Relaxed structures from a DFT study of WCp2H2 adsorbed on bare Cu(111)

They can include metastable forms and reference structures, such as a clean host or a free molecule. Learned potentials proposed many of the starting structures, and made any amorphous part.

A slab (C10Cu64H12W), relaxed in r2SCAN+rVV10 with the first 32 atoms held:
87
Lattice="10.07 0 0 -5.035 8.7209 0 0 0 27" pbc="T T F"
Cu 0 1.454 5
Cu 2.518 1.454 5
Cu 5.035 1.454 5
Cu 7.553 1.454 5
Cu -1.259 3.634 5
Cu 1.259 3.634 5
Cu 3.776 3.634 5
Cu 6.294 3.634 5
Cu -2.518 5.814 5
Cu 0 5.814 5
Cu 2.518 5.814 5
Cu 5.035 5.814 5
Cu -3.776 7.994 5
Cu -1.259 7.994 5
Cu 1.259 7.994 5
Cu 3.776 7.994 5
Cu 1.259 0.727 7.056
Cu 3.776 0.727 7.056
Cu 6.294 0.727 7.056
Cu 8.811 0.727 7.056
Cu 0 2.907 7.056
Cu 2.518 2.907 7.056
Cu 5.035 2.907 7.056
Cu 7.553 2.907 7.056
Cu -1.259 5.087 7.056
Cu 1.259 5.087 7.056
Cu 3.776 5.087 7.056
Cu 6.294 5.087 7.056
Cu -2.518 7.267 7.056
Cu 0 7.267 7.056
Cu 2.518 7.267 7.056
Cu 5.035 7.267 7.056
Cu 2.476 0.016 9.081
Cu 4.996 0.021 9.079
Cu 7.521 0.019 9.084
Cu 10.036 0.015 9.085
Cu 1.223 2.2 9.078
Cu 3.737 2.203 9.08
Cu 6.256 2.206 9.091
Cu 8.778 2.205 9.086
Cu -0.043 4.4 9.114
Cu 2.481 4.404 9.113
Cu 5.003 4.388 9.09
Cu 7.512 4.387 9.095
Cu -1.276 6.547 9.131
Cu 1.22 6.539 9.149
Cu 3.717 6.551 9.135
Cu 6.257 6.562 9.096
Cu -0.048 1.476 11.107
Cu 2.475 1.476 11.11
Cu 4.983 1.494 11.115
Cu 7.508 1.495 11.112
Cu 1.213 3.645 11.065
Cu -1.325 3.655 11.111
Cu 3.744 3.658 11.093
Cu 6.243 3.664 11.137
Cu -2.573 5.841 11.139
Cu 4.995 5.841 11.139
Cu -3.82 8.023 11.131
Cu -1.315 8.035 11.092
Cu 3.744 8.037 11.114
Cu 1.212 8.053 11.066
Cu -0.046 5.83 11.307
Cu 2.468 5.856 11.31
H -0.017 5.647 13.106
H 2.416 6.026 13.113
H 0.526 3.075 13.208
H 1.877 8.596 13.219
H -0.734 8.065 13.448
H 3.134 3.607 13.458
C 1.002 3.518 14.076
C 1.393 8.152 14.083
C 2.381 3.787 14.215
C 0.013 7.883 14.209
W 1.196 5.835 14.383
C 0.324 3.935 15.257
C 2.062 7.732 15.268
H -0.723 3.793 15.468
C 2.603 4.385 15.477
C -0.219 7.282 15.469
H 3.107 7.874 15.489
H 3.559 4.684 15.875
H -1.179 6.982 15.857
C 1.331 4.449 16.14
C 1.047 7.217 16.142
H 1.165 4.766 17.155
H 1.204 6.897 17.157

A slab (C10Cu64H12W), relaxed in r2SCAN+rVV10 with the first 32 atoms held:
87
Lattice="10.07 0 0 -5.035 8.7209 0 0 0 27" pbc="T T F"
Cu 0 1.454 5
Cu 2.518 1.454 5
Cu 5.035 1.454 5
Cu 7.553 1.454 5
Cu -1.259 3.634 5
Cu 1.259 3.634 5
Cu 3.776 3.634 5
Cu 6.294 3.634 5
Cu -2.518 5.814 5
Cu 0 5.814 5
Cu 2.518 5.814 5
Cu 5.035 5.814 5
Cu -3.776 7.994 5
Cu -1.259 7.994 5
Cu 1.259 7.994 5
Cu 3.776 7.994 5
Cu 1.259 0.727 7.056
Cu 3.776 0.727 7.056
Cu 6.294 0.727 7.056
Cu 8.811 0.727 7.056
Cu 0 2.907 7.056
Cu 2.518 2.907 7.056
Cu 5.035 2.907 7.056
Cu 7.553 2.907 7.056
Cu -1.259 5.087 7.056
Cu 1.259 5.087 7.056
Cu 3.776 5.087 7.056
Cu 6.294 5.087 7.056
Cu -2.518 7.267 7.056
Cu 0 7.267 7.056
Cu 2.518 7.267 7.056
Cu 5.035 7.267 7.056
Cu 2.475 0.02 9.083
Cu 5 0.021 9.081
Cu 7.521 0.017 9.081
Cu 10.03 0.015 9.085
Cu 1.219 2.205 9.084
Cu 3.739 2.207 9.092
Cu 6.26 2.203 9.082
Cu 8.775 2.201 9.079
Cu -0.032 4.398 9.113
Cu 2.484 4.386 9.095
Cu 4.993 4.39 9.09
Cu 7.514 4.407 9.115
Cu -1.293 6.54 9.148
Cu 1.2 6.547 9.13
Cu 3.739 6.562 9.096
Cu 6.277 6.553 9.136
Cu -0.045 1.476 11.108
Cu 2.466 1.495 11.114
Cu 4.991 1.495 11.113
Cu 7.502 1.476 11.109
Cu -1.307 3.646 11.066
Cu 1.23 3.653 11.115
Cu 3.731 3.665 11.137
Cu 6.232 3.66 11.089
Cu 2.478 5.841 11.137
Cu 4.979 5.843 11.138
Cu -3.838 8.04 11.118
Cu 1.221 8.033 11.09
Cu 3.727 8.024 11.131
Cu -1.306 8.053 11.067
Cu -0.048 5.829 11.306
Cu -2.563 5.859 11.308
H -0.096 5.587 13.102
H -2.506 6.094 13.105
H -0.778 3.045 13.204
H -1.827 8.637 13.211
H 0.752 7.96 13.447
H 6.714 3.723 13.452
C -1.231 3.516 14.071
C -1.37 8.164 14.075
C 7.477 3.86 14.208
C -0.007 7.821 14.206
W -1.299 5.84 14.377
C -0.532 3.897 15.252
C -2.064 7.781 15.259
H 0.506 3.697 15.464
C 7.286 4.469 15.471
C 0.189 7.209 15.466
H -3.1 7.979 15.476
H 6.348 4.82 15.867
H 1.13 6.857 15.858
C -1.51 4.464 16.134
C -1.081 7.213 16.135
H -1.329 4.772 17.149
H -1.258 6.902 17.151

A slab (C10Cu64H12W), relaxed in r2SCAN+rVV10 with the first 32 atoms held:
87
Lattice="10.07 0 0 -5.035 8.7209 0 0 0 27" pbc="T T F"
Cu 0 1.454 5
Cu 2.518 1.454 5
Cu 5.035 1.454 5
Cu 7.553 1.454 5
Cu -1.259 3.634 5
Cu 1.259 3.634 5
Cu 3.776 3.634 5
Cu 6.294 3.634 5
Cu -2.518 5.814 5
Cu 0 5.814 5
Cu 2.518 5.814 5
Cu 5.035 5.814 5
Cu -3.776 7.994 5
Cu -1.259 7.994 5
Cu 1.259 7.994 5
Cu 3.776 7.994 5
Cu 1.259 0.727 7.056
Cu 3.776 0.727 7.056
Cu 6.294 0.727 7.056
Cu 8.811 0.727 7.056
Cu 0 2.907 7.056
Cu 2.518 2.907 7.056
Cu 5.035 2.907 7.056
Cu 7.553 2.907 7.056
Cu -1.259 5.087 7.056
Cu 1.259 5.087 7.056
Cu 3.776 5.087 7.056
Cu 6.294 5.087 7.056
Cu -2.518 7.267 7.056
Cu 0 7.267 7.056
Cu 2.518 7.267 7.056
Cu 5.035 7.267 7.056
Cu 2.48 0.015 9.094
Cu 4.995 0.02 9.092
Cu 7.518 0.02 9.081
Cu 10.036 0.048 9.13
Cu -1.274 2.211 9.149
Cu 1.211 2.189 9.112
Cu 3.737 2.203 9.083
Cu 6.256 2.207 9.082
Cu -0.057 4.372 9.114
Cu 2.483 4.382 9.078
Cu 5.004 4.388 9.084
Cu 7.536 4.369 9.136
Cu -1.304 6.562 9.091
Cu 1.223 6.559 9.083
Cu 3.747 6.561 9.082
Cu 6.258 6.562 9.097
Cu 2.49 1.468 11.11
Cu 4.976 1.478 11.115
Cu 7.48 1.466 11.067
Cu 1.227 3.67 11.064
Cu 3.738 3.662 11.106
Cu 6.227 3.665 11.115
Cu -2.568 5.848 11.14
Cu 2.475 5.847 11.108
Cu 4.987 5.842 11.131
Cu -0.051 5.856 11.092
Cu -3.818 8.015 11.138
Cu -1.306 8.018 11.137
Cu 1.203 8.014 11.115
Cu 3.725 8.008 11.092
Cu -0.036 1.487 11.307
Cu -1.312 3.654 11.311
H 0.134 1.618 13.101
H -1.416 3.536 13.118
H 6.693 1.802 13.241
H 2.088 3.381 13.192
H 3.417 8.518 13.442
H 0.323 5.372 13.461
C 7.326 1.598 14.097
C 1.47 3.567 14.064
C 8.247 0.533 14.209
C 0.55 4.627 14.214
W -0.63 2.575 14.381
C 1.457 2.766 15.242
C 7.372 2.38 15.287
H 2.105 1.929 15.444
C 8.899 0.624 15.462
H 6.736 3.219 15.516
C -0.069 4.515 15.481
H 4.605 8.659 15.84
H -0.805 5.191 15.887
C 8.333 1.752 16.147
C 0.516 3.379 16.134
H 0.331 3.073 17.149
H 8.542 2.041 17.162

A slab (C10Cu64H12W), relaxed in r2SCAN+rVV10 with the first 32 atoms held:
87
Lattice="10.07 0 0 -5.035 8.7209 0 0 0 27" pbc="T T F"
Cu 0 1.454 5
Cu 2.518 1.454 5
Cu 5.035 1.454 5
Cu 7.553 1.454 5
Cu -1.259 3.634 5
Cu 1.259 3.634 5
Cu 3.776 3.634 5
Cu 6.294 3.634 5
Cu -2.518 5.814 5
Cu 0 5.814 5
Cu 2.518 5.814 5
Cu 5.035 5.814 5
Cu -3.776 7.994 5
Cu -1.259 7.994 5
Cu 1.259 7.994 5
Cu 3.776 7.994 5
Cu 1.259 0.727 7.056
Cu 3.776 0.727 7.056
Cu 6.294 0.727 7.056
Cu 8.811 0.727 7.056
Cu 0 2.907 7.056
Cu 2.518 2.907 7.056
Cu 5.035 2.907 7.056
Cu 7.553 2.907 7.056
Cu -1.259 5.087 7.056
Cu 1.259 5.087 7.056
Cu 3.776 5.087 7.056
Cu 6.294 5.087 7.056
Cu -2.518 7.267 7.056
Cu 0 7.267 7.056
Cu 2.518 7.267 7.056
Cu 5.035 7.267 7.056
Cu 2.502 0.009 9.134
Cu 4.977 0.013 9.114
Cu 7.517 0.02 9.078
Cu 10.037 0.026 9.083
Cu 1.222 2.2 9.097
Cu 3.731 2.201 9.092
Cu 6.257 2.197 9.084
Cu 8.781 2.199 9.083
Cu -0.036 4.407 9.132
Cu 2.479 4.374 9.093
Cu 4.994 4.379 9.091
Cu 7.518 4.378 9.081
Cu 1.207 6.549 9.112
Cu 3.736 6.562 9.082
Cu 6.256 6.565 9.08
Cu -1.275 6.572 9.151
Cu -0.048 1.478 11.132
Cu 2.466 1.485 11.14
Cu 4.982 1.494 11.098
Cu 7.509 1.481 11.11
Cu -1.31 3.641 11.096
Cu 1.216 3.653 11.139
Cu 3.727 3.657 11.137
Cu 6.237 3.651 11.113
Cu -2.592 5.825 11.064
Cu 2.486 5.826 11.103
Cu 4.976 5.837 11.115
Cu -3.843 8.023 11.107
Cu 1.226 8.027 11.063
Cu 3.734 8.02 11.109
Cu -0.046 5.84 11.312
Cu -1.308 8.015 11.314
H 0.003 5.89 13.118
H -1.329 7.952 13.131
H 5.795 0.725 13.35
H -2.109 4.421 13.318
H 2.211 7.21 13.317
H -3.546 6.665 13.356
C -2.163 5.117 14.146
C 1.6 7.55 14.145
C 5.866 0.013 14.162
C -2.926 6.304 14.167
W -0.658 6.916 14.403
C 5.168 0.09 15.395
C -1.444 5.007 15.366
C 1.405 6.854 15.367
C -2.706 6.97 15.401
H 4.537 0.904 15.714
H -0.816 4.18 15.656
H 1.903 5.944 15.661
H -3.189 7.878 15.723
C -1.81 6.144 16.161
C 0.517 7.658 16.159
H -1.521 6.312 17.183
H 0.245 7.467 17.182

A slab (C10Cu64H12W), relaxed in r2SCAN+rVV10 with the first 32 atoms held:
87
Lattice="10.07 0 0 -5.035 8.7209 0 0 0 27" pbc="T T F"
Cu 0 1.454 5
Cu 2.518 1.454 5
Cu 5.035 1.454 5
Cu 7.553 1.454 5
Cu -1.259 3.634 5
Cu 1.259 3.634 5
Cu 3.776 3.634 5
Cu 6.294 3.634 5
Cu -2.518 5.814 5
Cu 0 5.814 5
Cu 2.518 5.814 5
Cu 5.035 5.814 5
Cu -3.776 7.994 5
Cu -1.259 7.994 5
Cu 1.259 7.994 5
Cu 3.776 7.994 5
Cu 1.259 0.727 7.056
Cu 3.776 0.727 7.056
Cu 6.294 0.727 7.056
Cu 8.811 0.727 7.056
Cu 0 2.907 7.056
Cu 2.518 2.907 7.056
Cu 5.035 2.907 7.056
Cu 7.553 2.907 7.056
Cu -1.259 5.087 7.056
Cu 1.259 5.087 7.056
Cu 3.776 5.087 7.056
Cu 6.294 5.087 7.056
Cu -2.518 7.267 7.056
Cu 0 7.267 7.056
Cu 2.518 7.267 7.056
Cu 5.035 7.267 7.056
Cu 2.476 0.016 9.081
Cu 4.996 0.021 9.079
Cu 7.521 0.02 9.083
Cu 10.036 0.015 9.085
Cu 1.223 2.201 9.078
Cu 3.737 2.203 9.081
Cu 6.256 2.206 9.091
Cu 8.778 2.205 9.086
Cu -0.043 4.401 9.114
Cu 2.481 4.404 9.113
Cu 5.003 4.389 9.091
Cu 7.512 4.387 9.095
Cu -1.276 6.548 9.131
Cu 1.22 6.539 9.15
Cu 3.717 6.551 9.135
Cu 6.257 6.562 9.097
Cu -0.047 1.476 11.107
Cu 2.474 1.476 11.11
Cu 4.983 1.494 11.115
Cu 7.509 1.495 11.112
Cu 1.213 3.645 11.065
Cu -1.325 3.655 11.11
Cu 3.744 3.658 11.094
Cu 6.243 3.665 11.137
Cu -2.573 5.842 11.139
Cu 4.995 5.842 11.139
Cu -3.82 8.024 11.131
Cu -1.315 8.036 11.094
Cu 3.744 8.037 11.112
Cu 1.212 8.053 11.065
Cu -0.046 5.833 11.308
Cu 2.469 5.854 11.311
H -0.022 5.672 13.109
H 2.42 6.004 13.115
H 0.458 3.094 13.214
H 1.937 8.581 13.22
H -0.684 8.109 13.445
H 3.077 3.565 13.454
C 0.946 3.524 14.082
C 1.443 8.15 14.085
C 2.332 3.762 14.214
C 0.058 7.911 14.209
W 1.196 5.837 14.385
C 0.283 3.959 15.264
C 2.1 7.715 15.271
H -0.767 3.843 15.479
C 2.573 4.357 15.475
C -0.19 7.315 15.468
H 3.148 7.833 15.493
H 3.538 4.634 15.868
H -1.157 7.035 15.854
C 1.305 4.451 16.142
C 1.073 7.222 16.143
H 1.151 4.774 17.157
H 1.222 6.898 17.158

A slab (C10Cu64H12W), relaxed in rev-vdW-DF2 with the first 32 atoms held:
87
Lattice="10.204 0 0 -5.102 8.8369 0 0 0 27.3591" pbc="T T F"
Cu 0 1.473 5.066
Cu 2.551 1.473 5.066
Cu 5.102 1.473 5.066
Cu 7.653 1.473 5.066
Cu -1.276 3.682 5.066
Cu 1.276 3.682 5.066
Cu 3.826 3.682 5.066
Cu 6.378 3.682 5.066
Cu -2.551 5.891 5.066
Cu 0 5.891 5.066
Cu 2.551 5.891 5.066
Cu 5.102 5.891 5.066
Cu -3.826 8.1 5.066
Cu -1.276 8.1 5.066
Cu 1.276 8.1 5.066
Cu 3.826 8.1 5.066
Cu 1.276 0.737 7.15
Cu 3.826 0.737 7.15
Cu 6.378 0.737 7.15
Cu 8.928 0.737 7.15
Cu 0 2.946 7.15
Cu 2.551 2.946 7.15
Cu 5.102 2.946 7.15
Cu 7.653 2.946 7.15
Cu -1.276 5.155 7.15
Cu 1.276 5.155 7.15
Cu 3.826 5.155 7.15
Cu 6.378 5.155 7.15
Cu -2.551 7.364 7.15
Cu 0 7.364 7.15
Cu 2.552 7.364 7.15
Cu 5.102 7.364 7.15
Cu 5.045 0.012 9.23
Cu 7.621 0.02 9.194
Cu 10.173 0.026 9.202
Cu 1.24 2.228 9.216
Cu 3.783 2.228 9.211
Cu 6.343 2.225 9.203
Cu 8.901 2.227 9.203
Cu 2.514 4.43 9.211
Cu 5.063 4.435 9.21
Cu 7.621 4.434 9.198
Cu 1.225 6.633 9.229
Cu 3.788 6.648 9.201
Cu 6.341 6.652 9.196
Cu 2.538 0.007 9.253
Cu -0.034 4.464 9.252
Cu -1.287 6.66 9.268
Cu 5.054 1.51 11.246
Cu -1.325 3.689 11.248
Cu -2.62 5.899 11.201
Cu 1.245 8.131 11.199
Cu -0.045 1.496 11.282
Cu 2.504 1.501 11.29
Cu 7.612 1.498 11.261
Cu 1.235 3.7 11.289
Cu 3.781 3.703 11.287
Cu 6.325 3.697 11.264
Cu 2.521 5.901 11.25
Cu 5.046 5.912 11.261
Cu -3.889 8.128 11.252
Cu 3.787 8.124 11.257
Cu -0.045 5.916 11.469
Cu -1.32 8.119 11.467
H -0.022 5.971 13.318
H -1.332 8.055 13.318
H -3.495 6.614 13.425
H 2.166 7.357 13.456
H 5.8 0.757 13.589
H -2.009 4.393 13.627
C -2.902 6.327 14.294
C 1.565 7.669 14.311
C 5.896 0.019 14.385
C -2.124 5.147 14.405
W -0.677 7.013 14.605
C 1.404 6.932 15.524
C -2.767 7.091 15.494
C 5.231 0.058 15.641
C -1.478 5.142 15.671
H -3.301 8.007 15.729
H 1.923 6.014 15.784
H 4.598 0.863 16.001
H -0.838 4.353 16.056
C -1.9 6.335 16.362
C 0.531 7.713 16.363
H -1.667 6.587 17.39
H 0.282 7.486 17.393

A slab (C10Cu64H12W), relaxed in vdW-DF2 with the first 32 atoms held:
87
Lattice="10.6168 0 0 -5.3084 9.1944 0 0 0 28.4661" pbc="T T F"
Cu 0 1.533 5.271
Cu 2.655 1.533 5.271
Cu 5.308 1.533 5.271
Cu 7.963 1.533 5.271
Cu -1.327 3.831 5.271
Cu 1.327 3.831 5.271
Cu 3.981 3.831 5.271
Cu 6.636 3.831 5.271
Cu -2.655 6.13 5.271
Cu 0 6.13 5.271
Cu 2.655 6.13 5.271
Cu 5.308 6.13 5.271
Cu -3.981 8.428 5.271
Cu -1.327 8.428 5.271
Cu 1.327 8.428 5.271
Cu 3.981 8.428 5.271
Cu 1.327 0.766 7.439
Cu 3.981 0.766 7.439
Cu 6.636 0.766 7.439
Cu 9.289 0.766 7.439
Cu 0 3.065 7.439
Cu 2.655 3.065 7.439
Cu 5.308 3.065 7.439
Cu 7.963 3.065 7.439
Cu -1.327 5.363 7.439
Cu 1.327 5.363 7.439
Cu 3.981 5.363 7.439
Cu 6.636 5.363 7.439
Cu -2.655 7.662 7.439
Cu 0 7.662 7.439
Cu 2.655 7.662 7.439
Cu 5.308 7.662 7.439
Cu 2.639 0.008 9.604
Cu 5.268 0.011 9.59
Cu 7.944 0.015 9.566
Cu 10.596 0.02 9.578
Cu 1.302 2.314 9.587
Cu 3.951 2.314 9.586
Cu 6.61 2.311 9.579
Cu 9.272 2.311 9.576
Cu -0.023 4.638 9.627
Cu 2.628 4.604 9.582
Cu 5.28 4.61 9.583
Cu 7.941 4.606 9.569
Cu -1.327 6.913 9.63
Cu 1.285 6.894 9.608
Cu 3.955 6.911 9.573
Cu 6.607 6.915 9.568
Cu -0.026 1.545 11.748
Cu 7.94 1.548 11.732
Cu 5.281 1.557 11.728
Cu -1.359 3.828 11.71
Cu 1.308 3.837 11.75
Cu 6.602 3.84 11.73
Cu -2.706 6.134 11.666
Cu 2.645 6.134 11.709
Cu 5.276 6.144 11.736
Cu -4.018 8.445 11.728
Cu 3.961 8.443 11.728
Cu 1.314 8.458 11.664
Cu 2.626 1.548 11.753
Cu 3.955 3.844 11.752
Cu -1.355 8.45 11.815
Cu -0.024 6.14 11.96
H -0.013 6.156 13.997
H -2.1 4.574 14.266
H 2.372 7.244 14.263
H -1.188 8.133 14.281
H 6.304 0.337 14.385
H -3.459 6.873 14.382
C -2.144 5.233 15.119
C 1.814 7.594 15.117
C -2.861 6.459 15.177
C 1.078 8.808 15.179
W -0.533 7.032 15.455
C -1.449 5.044 16.348
C 1.651 6.89 16.344
C -2.636 7.064 16.457
C 0.441 8.895 16.46
H -0.85 4.188 16.61
H 2.12 5.955 16.604
H 5.179 0.537 16.827
H -3.102 7.963 16.822
C -1.765 6.174 17.191
C 0.809 7.703 17.19
H -1.462 6.295 18.217
H 0.56 7.493 18.216

The free adsorbate (C10H12W), relaxed in rev-vdW-DF2:
23
C10H12W
W 0.098 0.222 -0.157
C 1.465 -1.583 -0.345
C 0.082 -1.997 -0.314
C -0.575 -1.487 -1.494
C 0.418 -0.79 -2.252
C 1.65 -0.849 -1.557
H 2.239 -1.844 0.368
H -0.374 -2.63 0.441
H -1.601 -1.664 -1.797
H 0.246 -0.267 -3.187
H 2.575 -0.378 -1.874
C -1.141 2.006 0.739
C -1.825 0.765 0.924
C -0.986 -0.055 1.765
C 0.22 0.681 2.064
C 0.095 1.956 1.428
H -1.492 2.836 0.135
H -2.82 0.525 0.564
H -1.242 -1.036 2.152
H 1.03 0.368 2.713
H 0.844 2.741 1.437
H 1.484 1.199 -0.353
H -0.39 1.282 -1.401

The free adsorbate (C10H12W), relaxed in vdW-DF2:
23
C10H12W
W 0.111 0.249 -0.176
C 1.488 -1.623 -0.385
C 0.099 -2.023 -0.341
C -0.556 -1.529 -1.533
C 0.442 -0.852 -2.306
C 1.678 -0.909 -1.612
H 2.257 -1.882 0.323
H -0.353 -2.644 0.414
H -1.576 -1.704 -1.83
H 0.272 -0.344 -3.24
H 2.598 -0.452 -1.933
C -1.174 2.054 0.8
C -1.85 0.802 0.964
C -1.003 -0.028 1.792
C 0.196 0.717 2.109
C 0.063 2.002 1.493
H -1.527 2.883 0.211
H -2.836 0.564 0.606
H -1.255 -1.006 2.168
H 1 0.403 2.754
H 0.802 2.786 1.513
H 1.515 1.226 -0.361
H -0.392 1.311 -1.431
